Relaxed structures from a DFT study of a Si dangling bond (backed by three Si) near the interface of Al2O3 on Si(001)

They can include metastable forms and reference structures, such as a clean host or a free molecule. Learned potentials proposed many of the starting structures, and made any amorphous part.

A reaction's end (Al54H5O93Si104, charge +1), relaxed in HSE06 under constraints:
256
Lattice="10.8885 0 0 0 10.8885 0 0.0498 0.3116 31.9149" pbc="T T T"
O 1.442 4.229 0.083
O 4.026 7.085 0.135
Si 0.234 5.285 0.544
Si 5.104 5.918 0.539
Si 6.007 10.421 0.504
Si 8.375 2.578 0.555
Si 10.699 0.451 0.684
Si 2.556 3.178 0.724
Si 3.031 8.243 0.731
Si 7.737 8.76 0.664
Si 6.874 1.329 1.846
Si 1.382 6.948 1.827
Si 9.563 4.158 1.893
Si 6.801 6.969 1.854
Si 9.5 9.699 1.892
Si 1.427 1.544 1.985
Si 4.113 4.332 1.99
Si 4.311 9.67 2.006
Si 2.847 0.148 3.244
Si 5.524 2.83 3.156
Si 8.205 5.585 3.173
Si 0.037 8.31 3.182
Si 0.007 2.851 3.341
Si 2.716 5.649 3.321
Si 8.214 0.132 3.355
Si 5.543 8.264 3.382
Si 4.167 1.529 4.603
Si 6.864 4.205 4.551
Si 9.565 6.95 4.567
Si 1.428 9.663 4.557
Si 9.572 1.489 4.697
Si 1.394 4.239 4.653
Si 4.114 6.949 4.682
Si 6.891 9.634 4.711
Si 0.085 0.111 5.971
Si 5.502 0.151 5.992
Si 2.785 2.865 5.971
Si 8.203 2.882 5.986
Si 5.503 5.549 5.952
Si 0.032 5.607 5.977
Si 2.758 8.329 5.987
Si 8.255 8.273 6.017
Si 1.429 1.487 7.331
Si 4.152 4.212 7.33
Si 9.575 4.234 7.341
Si 6.861 6.907 7.336
Si 1.414 6.954 7.345
Si 9.628 9.644 7.347
Si 4.128 9.674 7.343
Si 6.867 1.506 7.358
Si 2.772 0.131 8.708
Si 8.262 0.129 8.683
Si 0.052 2.85 8.681
Si 5.5 2.87 8.703
Si 2.798 5.58 8.677
Si 8.225 5.575 8.714
Si 0.073 8.3 8.726
Si 5.499 8.292 8.679
Si 4.143 1.495 10.036
Si 1.424 4.218 10.02
Si 6.895 9.647 10.02
Si 9.597 1.49 10.081
Si 6.872 4.216 10.073
Si 4.155 6.927 10.062
Si 9.584 6.947 10.068
Si 1.416 9.666 10.091
Si 5.558 0.156 11.341
Si 8.2 2.825 11.438
Si 2.775 2.853 11.375
Si 0.064 5.565 11.387
Si 5.561 5.603 11.438
Si 2.778 8.277 11.411
Si 8.229 8.303 11.434
Si 0.05 0.127 11.475
Si 4.248 9.64 12.638
Si 4.189 4.173 12.691
Si 9.573 4.214 12.737
Si 1.475 1.481 12.79
Si 6.854 1.455 12.826
Si 1.394 6.917 12.769
Si 9.538 9.668 12.843
Si 6.948 6.929 12.854
Si 2.848 5.53 13.991
Si 2.953 10.981 14.009
Si 5.482 2.846 14.144
Si 0.036 2.871 14.126
Si 10.875 8.25 14.149
Si 5.572 8.394 14.095
Si 8.318 5.541 14.238
Si 8.157 11 14.278
Si 4.158 6.984 15.249
Si 1.488 9.669 15.261
Si 1.469 4.247 15.371
Si 4.139 1.473 15.542
Si 6.829 4.194 15.516
Si 9.421 1.638 15.591
Si 9.581 6.957 15.702
Si 6.757 9.677 15.726
Si 0.591 0.778 15.953
Si 2.243 2.374 16.551
Si 5.66 5.876 16.63
Si 2.692 8.162 16.608
Si 0.512 5.848 16.755
Si 5.594 0.436 17.107
Si 7.897 2.767 17.083
O 1.579 7.055 17.11
Si 7.911 8.084 17.054
O 6.819 6.867 17.275
H 10.449 9.021 17.284
O 6.951 1.402 17.516
H 4.875 5.294 17.735
H 0.08 9.389 17.679
O 3.571 8.765 17.8
O 2.167 2.325 18.199
O 0.431 5.086 18.198
O 8.383 8.733 18.442
O 8.262 3.383 18.491
O 5.192 0.379 18.736
O 1.346 10.123 19.19
Al 1.615 0.909 19.327
Al 1.012 3.669 19.253
Al 7.002 0.898 19.439
Al 3.745 8.267 19.448
O 8.754 0.61 19.6
O 0.302 2.076 19.621
O 2.469 4.675 19.603
O 5.432 7.633 19.587
O 5.377 4.731 19.817
Al 1.139 6.08 19.767
O 7.901 5.63 19.876
Al 6.24 6.169 20.044
O 2.217 7.527 19.952
Al 8.597 9.636 19.96
O 10.669 7.234 20.092
Al 7.621 3.795 20.179
O 6.559 2.318 20.319
Al 0.819 8.831 20.328
Al 4.449 0.206 20.437
O 6.873 10.188 20.365
O 2.896 1.049 20.522
Al 9.815 1.605 20.616
Al 3.881 4.444 20.587
O 0.237 4.706 20.566
Al 9.106 6.647 20.719
O 4.266 9.401 20.698
O 10.133 9.638 20.807
Al 6.015 8.698 21.005
O 8.058 8.12 21.108
O 9.058 3.132 21.158
O 4.128 3.051 21.631
O 6.079 6.657 21.781
O 5.209 0.75 21.94
O 10.639 0.941 22.005
O 3.391 5.519 22.003
Al 2.818 1.922 22.076
Al 5.842 2.516 22.08
O 6.924 4.076 22.05
O 1.368 9.239 22.081
Al 10.436 4.448 22.155
O 9.078 5.698 22.237
O 1.528 3.135 22.356
Al 10.624 10.05 22.512
Al 4.638 6.483 22.762
O 6.203 9.151 22.759
O 7.358 1.683 22.899
Al 8.203 8.458 22.912
Al 6.659 10.941 22.912
Al 8.324 3.128 22.972
Al 2.169 4.655 22.982
O 0.716 5.617 23.049
Al 7.221 5.586 23.113
O 9.994 8.315 23.18
O 8.347 10.234 23.24
O 2.167 0.903 23.331
O 3.967 7.982 23.259
O 10.071 3.165 23.431
Al 2.417 8.8 23.394
Al 0.423 1.798 23.511
O 5.295 2.745 23.969
O 5.484 5.572 23.974
Al 10.902 7.003 23.952
O 7.647 7.157 23.965
O 10.723 10.858 24.221
O 7.961 4.357 24.305
Al 4.973 9.193 24.286
O 2.991 4.146 24.43
O 5.735 10.843 24.505
O 1.459 7.869 24.56
Al 4.751 4.215 24.713
O 3.201 9.781 24.706
Al 9.119 10.506 24.834
Al 2.162 0.463 25.092
Al 5.091 1.439 25.098
O 1.055 2.066 25.288
O 10.263 6.154 25.355
Al 8.875 5.069 25.597
O 5.701 8.298 25.648
O 3.459 1.591 25.689
Al 7.393 7.692 25.661
O 8.544 9.063 25.68
Al 2.33 3.165 25.856
O 8.542 0.615 26.188
Al 1.996 8.447 26.193
O 7.726 6.104 26.442
O 1.441 10.235 26.43
O 4.497 4.356 26.484
O 5.884 2.032 26.572
O 1.855 4.906 26.575
O 9.872 4.229 26.814
O 3.466 7.446 26.756
Al 0.281 5.748 26.921
Al 3.398 5.714 27.068
Al 7.357 1.38 27.197
O 0.798 7.526 27.171
Al 8.23 9.768 27.349
Al 5.186 8.12 27.421
O 2.759 2.893 27.728
Al 4.738 2.878 27.69
O 7.263 8.292 27.655
Al 0.42 10.867 27.751
O 9.94 9.733 27.933
Al 9.679 2.99 28.006
O 7.971 2.655 28.191
Al 7.626 6.594 28.169
O 7.058 10.891 28.222
O 10.627 1.53 28.337
O 5.664 6.556 28.265
O 4.698 9.432 28.388
O 9.444 6.895 28.534
Al 10.641 8.145 28.468
O 0.519 5.236 28.681
O 4.445 1.364 28.787
Al 1.915 4.205 28.837
O 3.329 5.285 28.841
O 1.81 10.956 28.937
Al 2.716 1.555 28.952
O 5.616 3.791 28.961
Al 5.464 10.757 29.133
O 7.973 5.234 29.295
Al 5.012 5.412 29.418
Al 7.297 3.649 29.544
Al 9.825 5.42 29.626
O 9.916 3.521 29.69
O 1.66 2.715 29.878
O 0.562 8.619 29.859
Al 10.871 2.088 30.177
Al 1.412 9.955 30.379
O 5.715 10.91 30.852
O 0.415 0.452 31.041
O 5.524 5.569 31.038
O 7.546 3.176 31.168
O 10.307 6.008 31.181
H 8.213 8.688 31.201
O 2.603 9.599 31.523
H 3.401 2.852 31.556
O 9.794 1.992 31.893
